Relaxed surfaces of Ti3Ge2Os5 (R-3m)

Miller indices refer to the conventional cell with roughly a = 4.3 Å, c = 26.7 Å. A slab's termination, or an adsorbate's site, needn't be the most stable one. Unless it was free, the lattice is the bulk crystal's, which may come from another functional.

A (11-20) slab (10 Ge, 25 Os and 15 Ti atoms), relaxed in r2SCAN+rVV10:
50
Lattice="7.4416 0 0 2.4805 8.8066 0 0 0 23.2928" pbc="T T F"
Ge 4.978 1.832 7.187
Ge 4.944 6.975 7.187
Ti 0 0 7.337
Ti 2.481 3.421 7.319
Ti 7.441 5.385 7.319
Os 7.399 2.713 7.441
Os 4.961 4.403 7.399
Os 2.523 6.094 7.441
Os 2.574 0.77 7.487
Os 7.348 8.036 7.487
Os 6.217 0.863 9.499
Ge 1.234 1.777 9.466
Os 3.709 2.652 9.503
Ti 6.187 3.482 9.467
Os 1.24 4.403 9.472
Ti 3.735 5.324 9.467
Os 6.213 6.155 9.503
Ge 8.689 7.03 9.466
Os 3.705 7.943 9.499
Ti 3.721 0 9.55
Ti 0 0 11.646
Os 2.461 0.904 11.646
Ge 4.976 1.762 11.646
Os 7.446 2.657 11.646
Ti 2.491 3.514 11.646
Os 4.961 4.403 11.646
Ti 7.431 5.293 11.646
Os 2.477 6.149 11.646
Ge 4.946 7.044 11.646
Os 7.461 7.903 11.646
Ti 3.721 0 13.742
Os 6.217 0.863 13.794
Ge 1.234 1.777 13.826
Os 3.709 2.652 13.789
Ti 6.187 3.482 13.825
Os 1.24 4.403 13.821
Ti 3.735 5.324 13.825
Os 6.213 6.155 13.789
Ge 8.689 7.03 13.826
Os 3.705 7.943 13.794
Os 2.574 0.77 15.805
Os 7.348 8.036 15.805
Os 7.399 2.713 15.851
Os 4.961 4.403 15.894
Os 2.523 6.094 15.851
Ti 0 0 15.956
Ti 2.481 3.421 15.974
Ti 7.441 5.385 15.974
Ge 4.978 1.832 16.106
Ge 4.944 6.975 16.106

A (1 0 -1 10) slab (10 Ge, 25 Os and 15 Ti atoms), relaxed in r2SCAN+rVV10:
50
Lattice="4.2964 0 0 0 15.2112 0 0 0 23.3675" pbc="T T F"
Ge 0 6.11 7.241
Ge 0 12.157 7.218
Ti 0 3.095 7.289
Ti 0 9.18 7.369
Ti 0 15.114 7.381
Os 2.148 1.522 7.456
Os 2.148 4.662 7.453
Os 2.148 7.555 7.5
Os 2.148 10.776 7.528
Os 2.148 13.537 7.531
Os 0 1.522 9.484
Ti 2.148 3.031 9.462
Os 0 4.554 9.519
Ti 2.148 6.104 9.51
Os 0 7.627 9.535
Ge 2.148 9.13 9.517
Os 0 10.633 9.546
Ge 2.148 15.193 9.514
Ti 2.148 12.162 9.608
Os 0 13.692 9.564
Os 2.148 1.512 11.635
Ge 0 3.044 11.641
Os 2.148 4.575 11.637
Ti 0 0 11.684
Ti 0 6.074 11.707
Os 2.148 7.606 11.684
Ti 0 9.137 11.66
Os 2.148 10.636 11.73
Ge 0 12.167 11.726
Os 2.148 13.7 11.732
Os 0 1.519 13.804
Ti 2.148 3.049 13.759
Os 0 4.578 13.821
Os 0 7.584 13.833
Os 0 10.657 13.849
Ge 2.148 0.018 13.854
Ge 2.148 6.081 13.851
Ti 2.148 9.107 13.857
Ti 2.148 12.18 13.905
Os 0 13.689 13.883
Os 2.148 1.674 15.836
Os 2.148 4.435 15.839
Os 2.148 7.656 15.867
Os 2.148 10.55 15.914
Os 2.148 13.689 15.912
Ti 0 0.097 15.986
Ti 0 6.032 15.998
Ge 0 3.055 16.15
Ge 0 9.101 16.126
Ti 0 12.116 16.078

A (0001) slab (4 Ge, 10 Os and 6 Ti atoms), relaxed in r2SCAN+rVV10 with the first 10 atoms held:
20
Lattice="4.2964 0 0 -2.1482 3.7208 0 0 0 31.4233" pbc="T T F"
Os 2.148 1.24 11.767
Ti 0 0 12.605
Os 0 2.481 13.517
Ti 2.148 1.24 14.429
Os 0 0 15.267
Ge 0 2.481 16.157
Os 2.148 1.24 17.042
Ti 0 0 17.92
Os 0 2.481 18.799
Ge 2.148 1.24 19.684
Ge 0 0 7.514
Os 0 2.481 8.34
Ti 2.148 1.24 8.989
Os 0 0 10.074
Ge 0 2.481 10.867
Os 0 0 20.574
Ti 0 2.481 21.453
Os 2.148 1.24 22.3
Ti 0 0 23.175
Os 0 2.481 23.87

A (10-17) slab (16 Ge, 40 Os and 24 Ti atoms), relaxed in r2SCAN+rVV10:
80
Lattice="4.2964 0 0 0 24.7329 0 0 0 25.2987" pbc="T T F"
Os 0 9.586 7.597
Ti 2.148 11.069 7.673
Ti 0 23.438 7.658
Ge 0 1.61 7.933
Os 2.148 0.132 8.023
Os 0 12.553 8.079
Ge 2.148 13.983 8.067
Os 2.148 2.915 8.487
Ti 0 4.479 8.622
Os 0 15.317 8.574
Ti 2.148 16.94 8.708
Os 2.148 6.081 9.026
Ge 2.148 19.941 9.029
Ge 0 7.514 9.127
Os 0 18.518 9.104
Os 2.148 9.034 9.44
Os 0 21.322 9.416
Ti 2.148 22.765 9.629
Ti 0 10.533 9.76
Os 0 24.326 9.971
Os 2.148 12.036 10.079
Ti 2.148 1.12 10.26
Ti 0 13.556 10.347
Os 0 2.628 10.503
Os 2.148 15.038 10.598
Ge 2.148 4.131 10.725
Ge 0 16.548 10.797
Os 0 5.614 10.997
Os 2.148 18.007 11.075
Ti 2.148 7.146 11.292
Ti 0 19.496 11.375
Os 0 8.617 11.583
Os 2.148 20.973 11.564
Ge 2.148 10.136 11.838
Ge 0 22.471 11.775
Os 2.148 23.966 12.058
Os 0 11.647 12.195
Ti 0 0.71 12.399
Ti 2.148 13.132 12.486
Os 2.148 2.237 12.599
Os 0 14.66 12.699
Ti 0 3.765 12.813
Ti 2.148 16.187 12.9
Os 2.148 5.25 13.104
Os 0 17.663 13.241
Ge 0 6.76 13.461
Ge 2.148 19.159 13.524
Os 2.148 8.279 13.716
Os 0 20.657 13.735
Ti 2.148 22.133 13.923
Ti 0 9.75 14.006
Os 0 23.622 14.224
Os 2.148 11.283 14.302
Ge 2.148 0.349 14.502
Ge 0 12.766 14.574
Os 0 1.858 14.701
Os 2.148 14.269 14.796
Ti 2.148 3.34 14.951
Ti 0 15.777 15.039
Os 0 4.86 15.22
Os 2.148 17.303 15.328
Ti 2.148 6.364 15.539
Ti 0 18.865 15.67
Os 0 7.862 15.859
Os 2.148 20.308 15.883
Ge 2.148 9.382 16.172
Os 2.148 23.112 16.195
Os 0 10.815 16.273
Ge 0 21.688 16.269
Ti 0 24.689 16.591
Os 2.148 1.58 16.724
Ti 2.148 12.418 16.677
Os 0 13.981 16.811
Ge 0 2.914 17.232
Os 2.148 4.344 17.219
Os 0 16.764 17.276
Ge 2.148 15.287 17.366
Ti 0 5.828 17.625
Ti 2.148 18.192 17.641
Os 2.148 7.31 17.702

A (11-23) slab (20 Ge, 50 Os and 30 Ti atoms), relaxed in r2SCAN+rVV10 with the first 38 atoms held:
100
Lattice="9.1492 0 0 2.0175 14.7457 0 0 0 25.135" pbc="T T F"
Os 3.566 2.016 10.689
Os 4.575 9.389 10.689
Ti 5.116 6.811 10.905
Ti 6.125 14.184 10.905
Os 5.586 4.243 11.103
Os 6.595 11.616 11.103
Ge 6.106 1.668 11.314
Ge 7.115 9.041 11.314
Os 7.631 6.467 11.524
Os 8.64 13.84 11.524
Ti 8.14 3.893 11.732
Ti 9.149 11.266 11.732
Os 8.65 1.32 11.94
Os 9.658 8.693 11.94
Ge 1.025 6.119 12.15
Ge 2.034 13.492 12.15
Os 1.545 3.544 12.361
Os 2.554 10.917 12.361
Ti 2.016 0.976 12.56
Ti 3.024 8.349 12.56
Os 3.566 5.771 12.776
Os 4.575 13.144 12.776
Ti 4.107 3.193 12.992
Ti 5.116 10.566 12.992
Os 4.577 0.626 13.19
Os 5.586 7.998 13.19
Ge 6.106 5.424 13.401
Ge 7.115 12.796 13.401
Os 6.623 2.849 13.611
Os 7.631 10.222 13.611
Ti 7.132 0.276 13.819
Ti 8.14 7.649 13.819
Os 8.65 5.076 14.027
Os 9.658 12.448 14.027
Ge 9.166 2.501 14.237
Ge 10.174 9.874 14.237
Os 1.545 7.299 14.448
Os 2.554 14.672 14.448
Ti 9.286 3.63 7.678
Ti 10.219 11.406 7.678
Ge 3.146 13.357 7.743
Os 9.692 14.047 7.666
Os 0.385 1.126 7.938
Ge 2.059 6.025 7.934
Os 1.555 8.564 7.987
Ti 3.014 0.854 8.335
Os 2.609 3.475 8.312
Ti 3.991 8.25 8.348
Os 3.559 10.874 8.31
Os 4.529 5.646 8.687
Os 5.481 12.999 8.68
Ti 5.183 3.027 8.791
Ti 6.148 10.407 8.778
Os 5.631 0.419 9
Ge 7.971 12.595 9.039
Ge 7.064 5.305 9.119
Os 6.474 7.87 9.093
Os 7.672 2.758 9.416
Os 8.677 10.159 9.404
Ti 9.088 7.5 9.523
Ti 8.157 0.173 9.791
Os 9.603 4.962 9.86
Os 10.649 12.363 9.88
Ge 1.075 2.385 10.076
Ge 2.048 9.772 10.104
Os 2.525 7.185 10.31
Os 3.585 14.569 10.295
Ti 3.017 4.633 10.458
Ti 4.021 11.993 10.468
Ti 2.003 4.74 14.642
Ti 3.018 12.095 14.652
Os 2.532 2.147 14.871
Os 3.571 9.497 14.867
Ti 4.106 6.906 15.076
Ti 5.103 14.299 15.118
Ge 5.055 1.706 15.317
Os 4.585 4.322 15.255
Os 5.605 11.696 15.274
Ge 6.109 9.208 15.604
Os 7.662 13.895 15.647
Os 6.666 6.651 15.744
Ti 7.165 4.15 15.979
Os 8.598 8.715 15.976
Ti 8.18 11.339 15.952
Os 7.541 1.51 16.125
Os 0.618 3.681 16.433
Ge 10.155 13.662 16.413
Ge 9.158 6.213 16.49
Os 1.71 11.029 16.462
Ti 0.973 1.1 16.776
Ti 1.985 8.45 16.766
Os 3.543 13.221 16.84
Os 2.54 5.844 16.853
Ti 4.121 10.586 17.145
Os 3.627 0.844 17.21
Ti 3.018 3.358 17.18
Os 4.505 7.945 17.182
Os 5.589 2.636 17.433
Ge 5.963 13.05 17.47
Ge 5.058 5.37 17.574
